Relaxed surfaces of BiTiF7 (P21)

Miller indices refer to the conventional cell with roughly a = 6.1 Å, b = 5.5 Å, c = 8.2 Å, beta = 100.3°. A slab's termination, or an adsorbate's site, needn't be the most stable one. Unless it was free, the lattice is the bulk crystal's, which may come from another functional.

A (001) slab (4 Bi, 28 F and 4 Ti atoms), relaxed in r2SCAN:
36
Lattice="5.4794 0 0 0 6.0844 0 0 0 30.9406" pbc="T T F"
F 3.897 4.586 7.308
F 5.005 3.027 9.131
F 2.374 3.321 9.109
Ti 3.885 4.505 9.055
F 2.64 5.952 9.189
F 5.252 5.742 9.302
Bi 1.274 1.498 10.061
F 3.782 4.429 11.061
F 3.136 1.751 11.175
F 0.436 2.744 11.711
F 1.054 0.082 11.795
Bi 3.998 3.083 12.829
F 2.567 4.947 13.549
F 5.459 4.624 13.642
Ti 1.141 0.044 13.74
F 5.081 1.131 13.715
F 2.205 1.539 13.735
F 3.892 3.129 15.387
F 1.152 6.016 15.554
F 4.944 1.522 17.205
F 2.341 1.93 17.226
Ti 3.881 3.017 17.2
F 2.719 4.521 17.299
F 5.307 4.199 17.392
Bi 1.258 6.063 18.112
F 3.793 2.979 19.146
F 3.175 0.317 19.23
F 0.396 1.309 19.765
F 1.043 4.717 19.88
Bi 4.013 1.563 20.879
F 2.512 3.404 21.638
F 2.265 0.034 21.81
F 5.38 3.194 21.751
F 5.114 5.824 21.832
Ti 1.146 4.64 21.885
F 1.158 4.559 23.632
